Relaxed structures from a DFT study of interstitial O in amorphous In-Ga-Zn oxide (In:Ga:Zn = 1:4:1)

They can include metastable forms and reference structures, such as a clean host or a free molecule. Learned potentials proposed many of the starting structures, and made any amorphous part.

A periodic cell (Ga48In12O103Zn12, charge -2), relaxed in HSE06:
175
Lattice="12.8856 0 0 0 12.8856 0 0 0 12.8856" pbc="T T T"
O 9.757 4.367 0.111
In 11.899 8.325 0.065
In 1.7 3.403 0.185
O 4.541 12.204 0.247
O 12.205 3.09 0.308
O 7.35 3.351 0.346
Ga 1.963 7.897 0.273
O 3.802 4.07 0.428
Ga 6.305 0.205 0.451
Ga 9.055 2.576 0.624
O 5.825 8.439 0.635
O 8.318 0.836 0.809
Ga 1.805 10.805 0.885
Ga 11.546 11.744 0.939
O 5.33 1.686 1.019
O 3.615 6.709 0.995
O 2.885 9.3 1.02
O 8.216 9.124 1.232
Ga 10.287 6.085 1.279
O 12.836 10.408 1.256
O 12.29 0.475 1.387
Ga 7.388 7.346 1.362
O 0.613 7.552 1.46
Zn 6.389 10.058 1.652
O 9.966 11.302 1.747
O 6.888 11.838 1.698
In 3.686 0.675 1.821
O 1.502 4.626 1.9
O 10.903 8.019 1.872
Ga 4.467 8.104 1.886
O 2.038 2.014 1.991
O 2.063 12.234 1.987
Ga 11.647 3.266 2.124
Zn 3.467 5.109 2.107
Ga 8.593 12.459 2.111
O 10.033 2.434 2.211
O 11.544 5.104 2.24
O 8.739 6.221 2.261
Ga 0.76 0.688 2.599
O 5.949 6.922 2.663
Zn 9.719 9.456 2.673
Zn 0.356 6.001 2.797
In 12.689 9.079 2.945
O 4.977 9.549 2.879
O 12.822 2.444 3.357
Ga 1.608 3.419 3.358
O 8.483 0.186 3.824
O 4.089 1.195 3.804
O 6.174 3.849 3.815
O 3.453 4 3.757
O 11.224 10.128 3.924
Zn 9.718 1.736 4.032
Ga 9.124 6.653 4.014
O 2.98 6.92 3.976
O 8.74 8.404 3.984
O 1.456 9.826 4.101
O 0.172 7.449 4.218
O 0.751 0.123 4.396
Ga 4.907 2.74 4.465
O 1.098 4.822 4.528
Ga 6.079 6.669 4.461
In 4.877 9.997 4.833
O 3.536 11.61 4.79
O 9.228 3.455 4.871
Ga 1.996 8.198 4.876
Ga 1.714 11.502 4.935
Ga 7.528 4.022 4.951
Ga 2.998 5.364 5.03
O 7.698 5.913 4.975
O 10.567 6.087 4.986
O 10.925 0.88 5.219
Ga 4.701 0.09 5.266
O 6.107 11.602 5.305
Ga 7.848 12.17 5.293
O 6.006 1.401 5.424
O 6.181 8.317 5.445
Ga 12.647 1.549 5.458
Ga 10.75 10.413 5.633
O 8.884 10.679 5.628
O 4.856 5.876 5.721
Ga 11.97 7.194 5.668
Zn 8.048 8.937 5.687
O 11.856 3.384 5.887
O 3.581 8.835 5.936
O 1.425 2.523 5.964
Ga 10.371 4.429 5.95
O 4.233 3.323 6.255
Ga 0.553 4.292 6.333
O 11.216 8.706 6.425
O 1.19 8.06 6.608
O 7.059 3.673 6.716
O 2.274 5.18 6.774
O 1.471 11.246 6.758
O 8.259 0.245 6.866
O 12.487 5.963 6.904
O 3.725 0.624 6.95
Ga 2.906 2.286 7.003
O 11.278 11.428 7.024
Zn 6.866 1.793 7.06
Ga 5.472 4.539 7.065
In 5.071 7.621 7.147
In 10.386 0.41 7.211
O 8.68 8 7.282
O 12.534 0.962 7.368
In 2.39 9.573 7.542
O 9.738 5.069 7.578
Ga 1.703 6.648 7.7
O 6.524 6.085 7.793
Ga 8.398 6.269 7.855
O 4.121 10.846 7.939
Ga 10.394 8.438 8.03
Zn 0.097 11.893 8.003
O 10.268 2.308 8.315
O 0.066 3.966 8.27
O 3.336 7.406 8.296
Ga 3.322 12.435 8.375
Ga 12.114 2.395 8.468
Ga 11.899 5.533 8.739
O 6.027 8.718 8.655
Ga 7.932 12.513 8.664
O 6.781 1.101 8.889
O 2.71 2.391 8.937
O 5.102 4.313 8.87
O 7.086 10.975 8.951
O 9.575 9.647 9.105
O 10.978 7.121 9.153
Ga 5.382 10.393 9.172
O 1.724 12.655 9.204
O 0.759 6.354 9.261
Ga 7.828 8.964 9.274
O 9.624 12.658 9.302
O 2.176 9.498 9.576
O 8.203 6.972 9.652
O 12.491 10.789 9.652
Ga 3.912 3.439 9.887
In 9.546 3.178 10.001
In 6.378 5.712 9.961
Ga 1.539 1.357 10.092
O 12.598 1.676 10.099
Zn 3.412 8.118 10.15
O 4.333 12.619 10.05
O 11.124 4.529 10.281
Ga 5.709 0.954 10.354
In 10.576 11.041 10.386
O 7.977 4.347 10.519
Ga 1.531 5.728 10.738
Ga 0.974 10.234 10.716
O 3.061 4.703 10.845
O 4.956 7.036 10.834
Zn 9.848 7.185 10.835
O 4.652 10.026 10.856
O 4.899 2.424 11.084
O 7.508 9.152 11.102
O 6.828 0.265 11.577
O 2.526 7.024 11.629
Zn 5.811 8.573 11.641
Ga 3.854 11.546 11.58
Zn 8.806 0.278 11.739
O 9.864 1.931 11.746
O 10.328 8.954 11.739
O 9.086 11.32 11.834
O 1.599 1.671 11.903
O 0.682 8.876 11.944
O 2.045 11.274 11.941
O 0.562 4.873 11.963
O 5.799 4.934 11.967
O 11.638 12.153 12.02
In 12.164 1.264 12.136
Ga 11.583 4.618 12.092
Ga 4.12 5.808 12.145
Ga 7.916 4.855 12.34
O 11.055 6.429 12.438
Ga 8.713 9.641 12.387
O 7.997 6.632 12.65
Ga 5.459 3.21 12.811

A periodic cell (Ga48In12O102Zn12), relaxed in r2SCAN:
174
Lattice="12.8856 0 0 0 12.8856 0 0 0 12.8856" pbc="T T T"
In 11.896 8.353 0.016
In 1.759 3.398 0.138
O 9.767 4.462 0.134
Ga 1.955 7.864 0.232
O 4.577 12.185 0.221
O 12.21 3.095 0.294
Ga 6.35 0.156 0.408
O 7.412 3.383 0.362
O 3.896 4.083 0.461
Ga 9.092 2.583 0.587
O 5.818 8.393 0.629
O 8.441 0.769 0.713
Ga 1.788 10.794 0.85
O 5.424 1.654 1.017
O 3.593 6.715 0.985
O 2.871 9.286 0.981
Ga 11.437 11.709 0.955
O 12.352 0.4 1.24
O 12.785 10.399 1.166
Ga 10.282 6.115 1.291
O 8.184 9.003 1.34
O 0.592 7.543 1.419
Ga 7.334 7.282 1.579
Zn 6.424 10.043 1.6
O 6.886 11.835 1.714
In 3.75 0.639 1.812
O 10.848 7.975 1.812
Ga 4.402 8.156 1.849
O 9.895 11.258 1.799
O 2.088 1.988 1.937
O 1.545 4.615 1.862
O 2.096 12.199 1.959
Ga 11.677 3.285 2.111
Zn 3.51 5.139 2.134
Ga 8.575 12.475 2.14
O 10.062 2.439 2.17
O 11.58 5.123 2.199
O 8.714 6.116 2.314
Ga 0.796 0.659 2.504
O 5.884 6.853 2.708
Zn 9.707 9.434 2.701
Zn 0.402 5.977 2.768
O 4.998 9.562 2.841
In 12.702 9.055 2.902
O 12.856 2.408 3.305
Ga 1.663 3.382 3.305
O 3.495 3.96 3.738
O 8.452 0.235 3.842
O 4.126 1.166 3.806
O 6.205 3.868 3.867
O 2.996 6.858 3.927
O 11.25 10.105 3.905
Zn 9.722 1.754 3.968
O 8.748 8.342 3.987
O 1.497 9.783 4.024
Ga 9.141 6.593 4.061
O 0.192 7.412 4.173
O 0.785 0.096 4.309
Ga 4.946 2.71 4.461
O 1.117 4.767 4.494
Ga 6.082 6.582 4.499
Ga 2.014 8.149 4.821
In 4.887 9.963 4.811
O 3.543 11.58 4.794
O 9.264 3.415 4.896
Ga 1.717 11.464 4.869
O 11.002 0.822 5.021
Ga 7.561 3.973 5.018
Ga 3.017 5.313 5.015
O 10.603 6.055 5.006
O 7.723 5.88 5.073
Ga 4.721 0.055 5.273
Ga 12.716 1.519 5.339
O 6.113 11.563 5.342
Ga 7.833 12.168 5.3
O 6.071 1.35 5.424
O 6.192 8.28 5.432
O 8.895 10.668 5.549
Ga 10.762 10.389 5.619
O 4.842 5.832 5.74
Ga 12.04 7.173 5.665
Zn 8.039 8.94 5.66
O 1.463 2.474 5.937
O 11.874 3.301 5.889
O 3.571 8.788 5.905
Ga 10.423 4.405 5.96
O 4.269 3.269 6.254
Ga 0.583 4.223 6.295
O 11.256 8.692 6.399
O 1.188 7.972 6.564
O 1.364 11.179 6.675
O 7.079 3.628 6.781
O 2.297 5.097 6.763
O 12.488 5.855 6.849
O 8.316 0.179 6.935
O 3.765 0.595 6.946
In 10.416 0.433 6.961
Ga 2.931 2.252 7.006
Zn 6.846 1.744 7.094
Ga 5.469 4.493 7.084
In 5.083 7.606 7.132
O 11.19 11.398 7.081
O 8.687 7.979 7.247
O 12.541 0.901 7.274
In 2.364 9.567 7.478
O 9.699 4.973 7.599
Ga 8.374 6.228 7.746
Ga 1.792 6.6 7.671
O 6.518 6.058 7.781
O 4.12 10.816 7.907
Ga 10.402 8.402 7.983
Zn 0.084 11.882 7.988
O 10.27 2.133 8.332
O 0.068 3.874 8.296
O 3.381 7.351 8.297
Ga 12.13 2.285 8.43
Ga 3.379 12.427 8.388
Ga 12.011 5.495 8.682
O 6.033 8.634 8.709
Ga 7.944 12.463 8.727
O 6.83 1.085 8.917
O 2.736 2.348 8.948
O 5.1 4.294 8.897
O 7.103 10.889 8.856
O 11.082 7.093 9.051
O 9.605 9.59 9.108
Ga 5.39 10.339 9.123
O 0.829 6.292 9.216
O 1.743 12.609 9.159
Ga 7.849 8.925 9.276
O 2.18 9.447 9.515
O 8.25 6.956 9.622
O 12.512 10.877 9.729
O 9.382 12.501 9.84
In 9.525 3.208 9.892
Ga 3.94 3.377 9.922
In 6.37 5.724 9.939
Ga 1.552 1.296 10.088
O 12.584 1.545 10.07
Zn 3.433 8.098 10.127
O 4.361 12.638 10.056
O 11.036 4.671 10.282
Ga 5.782 0.92 10.401
In 10.587 10.872 10.438
O 8.057 4.464 10.533
Zn 9.954 6.505 10.542
Ga 1.58 5.691 10.718
Ga 1.03 10.208 10.676
O 4.643 10.022 10.82
O 3.088 4.628 10.92
O 4.981 7.044 10.854
O 5.009 2.423 11.119
O 7.544 9.251 11.129
O 6.938 0.114 11.55
O 2.553 7.004 11.594
Zn 5.789 8.637 11.641
Ga 3.863 11.548 11.561
Zn 8.977 0.3 11.655
O 9.904 2.079 11.709
O 1.599 1.649 11.884
O 0.554 4.877 11.932
O 0.696 8.845 11.884
O 2.046 11.278 11.909
O 5.915 5.004 12.036
O 10.301 9.353 11.966
In 12.073 1.27 12.105
Ga 11.592 4.635 12.123
O 10.986 12.258 12.095
Ga 4.17 5.815 12.18
O 11.004 6.501 12.33
Ga 7.936 4.931 12.365
Ga 8.659 8.697 12.445
O 8.098 6.799 12.73
Ga 5.53 3.216 12.857
